Relaxed structures from a DFT study of randomly placed Al atoms on Cu sites in CuAl2 (I4/mcm); 2.9 per 100 lattice sites, or 9% of the Cu sites

They can include metastable forms, forms that only their symmetry keeps from distorting, and reference structures, such as a clean host or a free molecule. Many lattices were held, and may come from another functional. Learned potentials proposed many of the starting structures, and made any amorphous part.

A periodic cell (146 Al and 64 Cu atoms), relaxed in PBEsol with the lattice free:
210
Lattice="-12.061 -6.0408 4.8383 -6.0336 12.0864 -4.8398 -3.012 -9.0543 -12.0791" pbc="T T T"
Cu -9.07 3.033 -15.732
Al -8.184 -0.984 -14.546
Al -10.012 0.981 -14.511
Cu -9.08 -3.022 -13.291
Cu -12.046 -0.006 -13.289
Cu -9.066 3.044 -13.305
Al -3.956 -6.989 -12.097
Al -14.118 -5.061 -12.078
Al -8.088 -5.077 -12.096
Al -17.136 -3.976 -12.068
Al -11.122 -3.97 -12.072
Al -5.061 -3.972 -12.093
Al -19.055 -2.066 -12.088
Al -13.022 -2.047 -12.087
Al -16.04 -0.954 -12.084
Al -10.008 -0.962 -12.091
Al -11.111 2.069 -12.089
Al -7.031 -2.141 -12.03
Al -14.075 0.882 -12.037
Al -8.184 1.016 -12.031
Cu -9.023 -9.062 -10.851
Cu -12.063 -6.016 -10.851
Cu -6.003 -6.024 -10.894
Cu -15.092 -2.978 -10.888
Cu -9.075 -3.021 -10.878
Cu -12.034 0.006 -10.865
Cu -6.029 0.013 -10.876
Cu -9.081 3.071 -10.881
Cu -18.09 -6.04 -10.831
Al -11.177 -8.173 -9.798
Al -10.033 -11.205 -9.708
Al -13.037 -10.062 -9.659
Al -6.89 -10.054 -9.706
Al -17.085 -8.18 -9.709
Al -5.066 -8.071 -9.684
Al -14.199 -7.029 -9.72
Al -8.029 -6.917 -9.72
Al -3.967 -5.088 -9.67
Al -15.954 -5.011 -9.692
Al -9.931 -5.043 -9.695
Al -7.001 -3.978 -9.674
Al -19.094 -3.885 -9.715
Al -13.054 -3.872 -9.706
Al -5.045 -2.147 -9.71
Al -17.131 -2.047 -9.655
Al -11.101 -2.04 -9.654
Al -20.153 -0.955 -9.675
Al -8.186 -0.975 -9.723
Al -14.106 -0.934 -9.664
Al -16.035 0.961 -9.668
Al -10.011 1.002 -9.658
Al -13.009 2.076 -9.679
Al -7.024 2.185 -9.722
Al -11.112 4.013 -9.66
Al -8.089 5.108 -9.671
Al -9.036 -9.051 -8.452
Cu -6.016 -6.014 -8.461
Cu -15.076 -2.964 -8.452
Cu -18.094 0.005 -8.45
Cu -12.05 0.02 -8.455
Al -6.04 0.02 -8.475
Cu -15.071 3.02 -8.471
Cu -9.062 3.06 -8.456
Cu -6.027 6.056 -8.465
Cu -12.048 -12.098 -8.442
Cu -15.058 -9.055 -8.447
Al -18.091 -6.03 -8.44
Al -12.069 -6.035 -8.448
Cu -9.051 -3.006 -8.45
Al -3.978 -6.981 -7.255
Al -19.076 -2.034 -7.255
Al -14.104 0.972 -7.259
Al -17.123 2.062 -7.26
Al -13.026 3.991 -7.259
Al -7.01 4.005 -7.259
Al -8.096 6.997 -7.257
Al -14.105 -11.128 -7.226
Al -11.17 -10.07 -7.194
Al -13.043 -8.18 -7.185
Al -6.897 -8.048 -7.198
Al -15.931 -7.021 -7.185
Al -2.049 -5.092 -7.242
Al -14.188 -4.991 -7.196
Al -8.046 -5.029 -7.242
Al -5.06 -3.978 -7.249
Al -17.1 -3.861 -7.184
Al -11.078 -3.885 -7.189
Al -7.022 -2.134 -7.21
Al -13.022 -2.023 -7.245
Al -10.004 -0.953 -7.242
Al -3.897 -1.007 -7.224
Al -16.033 -0.923 -7.243
Al -8.184 1.022 -7.21
Al -11.107 2.086 -7.244
Al -5.041 2.168 -7.204
Al -10.025 5.1 -7.241
Al -7.042 9.918 -7.209
Al -9.921 -6.909 -7.102
Cu -9.037 -9.074 -6.056
Cu -6.057 0.002 -6.087
Cu -15.051 3.01 -6.056
Cu -6.041 6.064 -6.06
Cu -12.06 -12.108 -6.021
Cu -15.067 -9.092 -6.021
Cu -12.076 -6.031 -6.046
Cu -6.022 -6.008 -6.026
Cu -3.013 -3.064 -6.036
Cu -9.049 -3.011 -6.017
Cu -15.052 -2.949 -6.016
Cu -18.088 0.011 -6.038
Cu -12.05 0.016 -6.045
Cu -9.06 3.059 -6.03
Cu -12.075 6.042 -6.038
Cu -9.083 9.04 -6.037
Al -15.942 -5.02 -4.854
Al -2.14 -1.016 -4.869
Al -4.021 0.877 -4.885
Al -17.079 3.889 -4.883
Al -5.165 4.017 -4.88
Al -13.011 -10.037 -4.811
Al -11.107 -8.112 -4.823
Al -14.117 -7.007 -4.81
Al -8.083 -6.996 -4.819
Al -10.011 -5.079 -4.813
Al -3.985 -5.088 -4.819
Al -13.008 -3.968 -4.808
Al -6.988 -3.967 -4.812
Al -11.105 -2.05 -4.827
Al -5.082 -2.065 -4.849
Al -17.111 -2.026 -4.811
Al -14.103 -0.925 -4.819
Al -8.102 -0.947 -4.836
Al -16.032 0.966 -4.835
Al -10.003 0.982 -4.833
Al -19.055 2.062 -4.83
Al -13.008 2.061 -4.84
Al -7.003 2.056 -4.836
Al -11.11 3.988 -4.825
Al -14.113 5.061 -4.832
Al -8.101 5.092 -4.838
Al -10.022 6.99 -4.835
Al -7.001 8.099 -4.843
Cu -15.06 -9.083 -3.612
Cu -12.066 -6.049 -3.619
Cu -6.045 -6.03 -3.612
Cu -3.036 -3.051 -3.618
Cu -15.054 -2.986 -3.601
Cu -9.049 -3.018 -3.62
Cu -12.04 0.009 -3.637
Cu -6.053 -0.014 -3.64
Cu -15.052 3.002 -3.621
Cu -9.047 3.03 -3.618
Al -3.008 3.015 -3.628
Cu -12.068 6.039 -3.626
Cu -6.062 6.033 -3.643
Cu -9.047 9.037 -3.634
Al -13.012 -8.119 -2.407
Al -10 -7.012 -2.422
Al -14.121 -5.079 -2.412
Al -8.095 -5.082 -2.413
Al -11.096 -3.989 -2.426
Al -5.095 -3.985 -2.405
Al -6.996 -2.055 -2.423
Al -12.993 -2.045 -2.43
Al -4.035 -1.021 -2.421
Al -16.021 -0.929 -2.404
Al -9.975 -0.943 -2.439
Al -14.09 0.969 -2.418
Al -8.08 0.976 -2.409
Al -5.163 2.014 -2.38
Al -17.114 2.062 -2.412
Al -11.094 2.079 -2.42
Al -13.02 3.98 -2.405
Al -7.006 3.984 -2.414
Al -15.95 5.027 -2.367
Al -10.014 5.081 -2.411
Al -4.029 5.163 -2.381
Al -14.119 6.999 -2.422
Al -8.104 6.994 -2.423
Al -11.095 8.092 -2.419
Al -2.153 0.86 -2.287
Cu -12.053 -6.066 -1.192
Cu -15.064 -2.996 -1.175
Cu -9.032 -3.003 -1.222
Cu -12.016 0.018 -1.235
Cu -6.039 -0.021 -1.2
Cu -15.064 2.995 -1.182
Cu -9.05 3.034 -1.203
Cu -3.02 3.033 -1.236
Cu -12.066 6.043 -1.216
Al -9.917 -5.06 -0.058
Al -12.924 -3.907 -0.135
Al -14.07 -0.866 -0.065
Al -6.986 -3.987 -0.005
Al -5.084 -2.075 0.017
Al -11.055 -2.026 -0.024
Al -8.084 -0.963 -0.009
Al -2.069 -0.979 -0.002
Al -16.049 0.958 0.009
Al -9.99 0.97 -0.02
Al -3.974 0.954 0.003
Al -13.007 2.066 -0.002
Al -6.982 2.068 0.003
Al -17.14 3.968 0.004
Al -12.067 -6.06 1.207
Cu -9.047 -3.033 1.195
Cu -12.035 -0.015 1.181
Al -11.064 -3.923 2.454
Al -12.936 -2.028 2.459
Cu -12.053 -6.062 3.602

A periodic cell (146 Al and 64 Cu atoms), relaxed in PBEsol with the lattice free:
210
Lattice="-2.9768 -3.0697 -12.1739 -2.993 -15.0523 2.365 -15.0326 3.0422 2.4786" pbc="T T T"
Cu -5.985 -6.047 -10.976
Cu -2.962 -3.081 -10.961
Cu -8.982 -3.051 -10.938
Al -6.834 -16.112 -9.854
Al -7.99 -12.96 -9.832
Al -6.929 -10.052 -9.771
Al -5.112 -8.074 -9.804
Al -8.022 -7.028 -9.76
Al -9.944 -11.11 -9.749
Al -10.987 -8.203 -9.701
Al -9.863 -5.064 -9.676
Al -3.951 -5.105 -9.744
Al -6.954 -4.01 -9.734
Al -12.977 -3.924 -9.682
Al -4.978 -2.188 -9.693
Al -11.023 -2.082 -9.723
Al -14.05 -0.996 -9.726
Al -8.963 -15.1 -8.581
Cu -5.977 -12.09 -8.558
Cu -11.997 -6.061 -8.553
Cu -11.999 -12.064 -8.535
Cu -15.002 -9.111 -8.523
Cu -8.955 -9.072 -8.537
Cu -18.011 -6.049 -8.476
Cu -6.001 -6.042 -8.532
Cu -2.955 -3.076 -8.517
Cu -15 -3.028 -8.499
Cu -8.993 -3.04 -8.481
Al -15.961 -13.047 -7.36
Al -11.109 -16.08 -7.323
Al -18.954 -14.129 -7.342
Al -12.961 -14.117 -7.342
Al -6.837 -14.106 -7.302
Al -9.964 -12.949 -7.301
Al -20.037 -11.094 -7.321
Al -14.051 -11.125 -7.303
Al -8.005 -11.103 -7.331
Al -5.122 -10.059 -7.291
Al -17.047 -10.039 -7.321
Al -11.029 -10.009 -7.316
Al -18.99 -8.183 -7.346
Al -12.957 -8.101 -7.317
Al -6.94 -8.075 -7.319
Al -15.885 -7.049 -7.339
Al -9.943 -6.995 -7.332
Al -3.982 -6.922 -7.286
Al -14.039 -5.078 -7.302
Al -8.04 -5.076 -7.284
Al -11.047 -3.994 -7.304
Al -5.025 -4.001 -7.307
Al -17.025 -3.904 -7.327
Al -12.97 -2.079 -7.283
Al -6.945 -2.095 -7.296
Al -15.958 -0.987 -7.272
Al -9.984 -0.996 -7.278
Cu -15.009 -15.101 -6.15
Cu -8.951 -15.108 -6.187
Cu -18.007 -12.076 -6.119
Cu -12.004 -12.063 -6.104
Cu -5.978 -12.079 -6.099
Cu -15.019 -9.057 -6.093
Cu -8.972 -9.019 -6.119
Al -18.017 -6.037 -6.077
Cu -11.997 -6.038 -6.11
Cu -6.011 -6.023 -6.093
Cu -15.003 -3.027 -6.06
Cu -9.004 -3.025 -6.056
Cu -2.984 -3.05 -6.086
Cu -12.041 -0.048 -6.077
Al -10.992 -14.237 -4.992
Al -14.147 -13.06 -4.967
Al -9.827 -11.056 -4.953
Al -6.919 -16.063 -4.944
Al -17.054 -14.124 -4.925
Al -5.033 -14.13 -4.907
Al -8.019 -13.054 -4.922
Al -20.046 -13.047 -4.903
Al -15.984 -11.09 -4.891
Al -3.944 -11.097 -4.905
Al -18.979 -10.024 -4.885
Al -6.93 -10.012 -4.888
Al -12.977 -9.909 -4.938
Al -11.01 -8.061 -4.903
Al -5.045 -8.076 -4.904
Al -14.046 -6.994 -4.886
Al -8.039 -6.972 -4.887
Al -9.964 -5.061 -4.868
Al -3.957 -5.077 -4.873
Al -12.961 -3.976 -4.875
Al -6.963 -3.981 -4.854
Al -5.021 -2.084 -4.877
Al -8.029 -0.983 -4.859
Al -17.034 -8.171 -4.81
Al -15.891 -5.03 -4.809
Al -17.035 -2.05 -4.827
Al -11.053 -2.07 -4.838
Al -14.067 -0.983 -4.847
Al -15.979 0.942 -4.821
Cu -8.962 -15.118 -3.733
Cu -18.029 -12.086 -3.689
Al -11.964 -12.081 -3.74
Cu -5.988 -12.066 -3.674
Cu -8.949 -9.021 -3.685
Cu -3.012 -9.034 -3.703
Cu -18.048 -6.007 -3.681
Cu -12.002 -6.004 -3.681
Cu -6 -6.027 -3.667
Cu -2.992 -3.043 -3.656
Cu -14.999 -9.021 -3.629
Cu -15.007 -2.998 -3.615
Cu -9.003 -3.016 -3.627
Cu -12.052 -0.031 -3.619
Al -5.046 -16.048 -2.506
Al -13.033 -14.235 -2.472
Al -6.941 -14.116 -2.479
Al -16.023 -13.074 -2.476
Al -9.809 -13.099 -2.491
Al -3.961 -13.042 -2.478
Al -14.176 -11.151 -2.539
Al -8.028 -11.078 -2.45
Al -17.148 -10.044 -2.494
Al -5.039 -10.008 -2.472
Al -10.952 -9.885 -2.461
Al -6.93 -8.07 -2.461
Al -12.88 -8.039 -2.495
Al -9.952 -6.974 -2.471
Al -3.954 -6.988 -2.48
Al -16.019 -6.873 -2.488
Al -5.033 -3.982 -2.45
Al -8.042 -5.063 -2.428
Al -2.032 -5.077 -2.432
Al -14.046 -5.042 -2.425
Al -17.072 -3.956 -2.427
Al -11.057 -3.963 -2.434
Al -12.987 -2.058 -2.402
Al -6.959 -2.071 -2.415
Al -0.956 -2.077 -2.445
Al -15.983 -0.962 -2.391
Al -9.991 -0.974 -2.402
Al -3.944 -0.985 -2.446
Al -14.087 0.956 -2.393
Cu -8.973 -15.109 -1.282
Cu -3.007 -9.016 -1.262
Cu -18.039 -12.059 -1.244
Cu -5.994 -12.054 -1.245
Al -11.995 -12.04 -1.209
Al -15.026 -9 -1.217
Cu -8.952 -9.005 -1.235
Cu -12.022 -6.014 -1.241
Cu -5.98 -6.036 -1.24
Cu -15.03 -3.006 -1.184
Cu -9.015 -3.013 -1.181
Cu -2.993 -3.016 -1.229
Cu -12.048 -0.003 -1.185
Cu -5.98 -0.016 -1.216
Al -10.001 -5.136 -0.058
Al -6.871 -4.001 -0.058
Al -11.004 -14.197 -0.011
Al -5.043 -14.106 -0.048
Al -14.15 -13.04 0.006
Al -8.039 -13.02 -0.048
Al -16.031 -11.146 0.02
Al -3.953 -11.086 -0.035
Al -9.859 -11.026 0.028
Al -6.941 -9.987 -0.023
Al -5.035 -8.063 -0.037
Al -17.169 -8.011 0.036
Al -10.999 -8.02 -0.021
Al -8.02 -6.963 -0.02
Al -2.041 -6.976 -0.028
Al -14.037 -6.87 0.045
Al -3.947 -5.052 -0.019
Al -16.004 -5.032 0.01
Al -12.994 -3.974 0.015
Al -0.951 -3.972 -0.015
Al -11.152 -2.02 -0.021
Al -5.034 -2.034 0.004
Al -14.082 -0.957 0.04
Al -2.028 -0.966 -0.014
Al -8.016 -0.874 -0.021
Al -9.988 0.965 0.019
Al -12.89 -9.89 0.13
Cu -18.055 -12.043 1.195
Cu -12.007 -12.05 1.172
Cu -5.996 -12.043 1.195
Cu -15.045 -9.013 1.188
Cu -8.991 -8.972 1.207
Cu -2.993 -9.031 1.156
Cu -12.01 -6.01 1.217
Cu -5.983 -6.019 1.199
Al -9.006 -3.005 1.221
Cu -12.033 0.019 1.243
Cu -15.025 -2.996 1.252
Al -6.974 -14.173 2.33
Al -15.987 -12.996 2.4
Al -9.956 -12.996 2.376
Al -14.073 -11.078 2.409
Al -8.125 -11.022 2.375
Al -17.08 -9.979 2.404
Al -11.051 -9.971 2.421
Al -12.983 -8.061 2.432
Al -15.981 -6.955 2.413
Al -9.98 -6.963 2.436
Al -14.072 -5.041 2.454
Al -11.146 -3.992 2.472
Al -12.991 -2.022 2.471
Al -14.067 0.986 2.465
Cu -18.013 -12.045 3.617
Cu -12.013 -12.036 3.6
Cu -15.031 -9.017 3.626

A periodic cell (146 Al and 64 Cu atoms), relaxed in PBEsol with the lattice free:
210
Lattice="12.1191 -6.0531 -0.0006 -2.9954 -9.0094 12.0967 -2.9954 -9.0122 -12.0989" pbc="T T T"
Cu -2.975 -9.044 -10.878
Al 7.058 -14.113 -9.689
Al 4.031 -13.004 -9.696
Al 2.124 -11.069 -9.659
Al -0.912 -9.955 -9.656
Cu 3.079 -15.073 -8.476
Cu 9.111 -15.058 -8.476
Cu 6.092 -12.052 -8.49
Cu 3.093 -9.005 -8.483
Cu 0.056 -12.016 -8.44
Al 7.045 -16.007 -7.272
Al -0.959 -14.158 -7.293
Al 5.132 -14.097 -7.28
Al 2.22 -13.028 -7.315
Al 8.136 -13.012 -7.277
Al 4.048 -11.067 -7.283
Al -2.111 -11.04 -7.298
Al 7.033 -10.005 -7.286
Al 1.038 -9.856 -7.329
Al -0.967 -8.048 -7.255
Cu 6.09 -18.047 -6.071
Cu 3.09 -15.063 -6.051
Cu 9.081 -15.07 -6.057
Al 0.092 -12.01 -6.068
Cu 6.084 -12.05 -6.069
Cu 3.095 -9.021 -6.068
Cu 0.02 -6.005 -6.057
Al 6.988 -20.086 -4.905
Al -0.84 -16.033 -4.893
Al 5.135 -16.009 -4.858
Al 4.048 -13.018 -4.857
Al -2.074 -12.92 -4.864
Al 8.12 -11.077 -4.856
Al 5.131 -9.997 -4.857
Al 1.04 -8.156 -4.899
Al 7.027 -8.077 -4.853
Al -2.153 -6.979 -4.894
Al 4.029 -6.987 -4.855
Al -1.003 -3.837 -4.919
Al 2.122 -17.097 -4.847
Al 8.126 -17.098 -4.847
Al 1.064 -14.165 -4.8
Al 7.038 -14.095 -4.841
Al 2.227 -11.052 -4.8
Al -0.996 -9.893 -4.815
Cu 6.085 -18.062 -3.653
Cu 0.081 -12.029 -3.674
Al 0.028 -5.969 -3.69
Al -2.994 -15.065 -3.622
Cu 3.102 -15.054 -3.622
Cu 9.072 -15.07 -3.599
Cu 6.067 -12.039 -3.646
Cu 3.097 -9.032 -3.632
Cu 9.071 -9.015 -3.643
Al 5.223 -20.083 -2.468
Al 2.102 -18.925 -2.464
Al 6.946 -16.045 -2.47
Al 8.105 -12.926 -2.46
Al -1.965 -11.146 -2.473
Al -0.902 -8.171 -2.479
Al -1.957 -17.175 -2.36
Al 4.052 -17.089 -2.416
Al -5.129 -16.036 -2.369
Al 1.038 -15.996 -2.418
Al -0.826 -14.056 -2.396
Al 5.123 -14.073 -2.411
Al 2.126 -12.991 -2.429
Al -3.987 -12.886 -2.38
Al 4.039 -11.079 -2.413
Al 9.959 -11.016 -2.414
Al 1.048 -10.003 -2.427
Al 7.031 -9.989 -2.429
Al 5.116 -8.084 -2.417
Al 11.142 -8.121 -2.426
Al 2.21 -7.039 -2.416
Al 8.1 -6.993 -2.426
Al 4.007 -5.049 -2.42
Al 1.066 -3.826 -2.406
Al 3.089 -21.081 -1.211
Cu 6.084 -18.064 -1.201
Cu 0.09 -18.026 -1.201
Al 9.073 -15.082 -1.192
Cu -2.979 -15.033 -1.231
Cu 3.086 -15.04 -1.205
Cu 0.073 -12.026 -1.219
Cu 6.071 -12.032 -1.208
Cu 3.081 -9.057 -1.192
Cu 9.072 -9.01 -1.203
Al 0.026 -6.003 -1.157
Cu 6.046 -6.04 -1.212
Cu 3.085 -2.993 -1.189
Al 5.245 -22.076 0.046
Al 0.949 -20.059 0.05
Al 7.084 -20.119 0.001
Al -1.975 -18.976 0.024
Al 4.064 -18.933 0.048
Al -3.92 -17.088 0
Al 2.118 -17.072 0.011
Al -0.904 -15.97 -0.005
Al 5.131 -16.016 0.01
Al 1.027 -14.078 -0.002
Al -1.997 -12.991 -0.019
Al 4.025 -12.984 0.01
Al 2.103 -11.086 0.009
Al 8.097 -11.053 0.007
Al -0.864 -10.014 0.034
Al 5.119 -9.993 0.015
Al 7.027 -8.08 0.005
Al 4.006 -6.996 0.012
Al 10.071 -7.002 0.007
Al 5.102 -3.99 0.016
Al 1.015 -2.061 0.029
Al 8.129 -17.226 0.071
Al 6.954 -14.051 0.068
Al 1.04 -8.155 0.067
Al -2.136 -6.887 0.147
Al 8.081 -5.189 0.05
Al 2.182 -5.016 0.084
Al -0.993 -3.849 0.067
Cu 3.095 -21.072 1.177
Cu 6.093 -18.071 1.23
Cu 0.069 -18.009 1.215
Cu 9.107 -15.089 1.199
Cu -2.972 -15.026 1.203
Cu 3.078 -15.037 1.21
Cu 0.046 -12.047 1.205
Cu 6.071 -12.021 1.233
Cu 3.077 -9.045 1.233
Cu 9.077 -9.033 1.223
Cu 0.03 -6.009 1.218
Cu 6.037 -6.048 1.216
Cu 3.066 -2.985 1.244
Al 5.156 -20.132 2.412
Al 2.139 -19.002 2.402
Al -1.988 -17.055 2.408
Al 4.042 -17.085 2.428
Al -5.022 -15.981 2.413
Al 1.016 -15.958 2.415
Al 7.04 -16.009 2.416
Al -0.932 -14.069 2.416
Al 5.124 -14.084 2.434
Al -3.956 -12.983 2.425
Al 2.103 -12.986 2.413
Al 8.142 -13.007 2.438
Al -2.032 -11.084 2.41
Al 4.027 -11.09 2.441
Al 10.065 -11.103 2.436
Al 1 -9.984 2.426
Al 7.035 -9.994 2.437
Al -0.939 -8.082 2.428
Al 5.111 -8.094 2.431
Al 11.156 -8.111 2.428
Al 2.085 -6.978 2.433
Al 8.124 -6.994 2.425
Al 4.001 -5.074 2.442
Al 0.981 -3.955 2.443
Cu 6.098 -18.064 3.628
Cu 9.105 -15.079 3.617
Cu -2.98 -15.02 3.622
Cu 3.076 -15.033 3.625
Cu 0.04 -12.023 3.615
Cu 6.092 -12.045 3.648
Cu 9.093 -9.051 3.626
Cu 3.055 -9.037 3.637
Cu -0.001 -6.028 3.633
Al 7.065 -20.119 4.832
Al 2.137 -17.08 4.824
Al 8.149 -17.118 4.816
Al -0.903 -15.964 4.828
Al 5.134 -15.994 4.829
Al 1.023 -14.069 4.824
Al 7.057 -14.101 4.842
Al -2.021 -12.959 4.828
Al 4.038 -12.994 4.848
Al 2.107 -11.088 4.828
Al 8.139 -11.106 4.844
Al -0.944 -9.975 4.808
Al 0.986 -8.079 4.841
Al 7.035 -8.094 4.834
Al -2.055 -6.973 4.826
Al 4.016 -6.986 4.837
Al -0.964 -3.974 4.832
Al 5.119 -10.007 4.854
Cu 6.067 -18.048 6.029
Cu 9.099 -15.084 6.026
Cu 3.08 -15.039 6.039
Cu 0.058 -11.997 6.026
Cu 3.07 -9.054 6.04
Cu 6.091 -12.057 6.064
Cu -0.002 -6.031 6.074
Al 7.053 -16.009 7.236
Al -0.802 -14.033 7.187
Al 2.111 -12.988 7.238
Al -1.995 -11.067 7.241
Al 1.018 -9.973 7.246
Al -0.982 -8.169 7.187
Al 5.13 -14.104 7.261
Al 8.148 -13.034 7.259
Al 4.035 -11.092 7.269
Al 7.03 -10.002 7.259
Cu 3.059 -15.056 8.455
Cu 6.092 -12.061 8.495
Cu 0.086 -12.003 8.46
Cu -2.988 -9.049 8.453
Cu 3.059 -9.03 8.461
Al 7.102 -14.206 9.632
Al 3.934 -13.024 9.625
Al 2.108 -11.054 9.687
Al -0.927 -9.98 9.675
Cu -2.981 -9.065 10.896
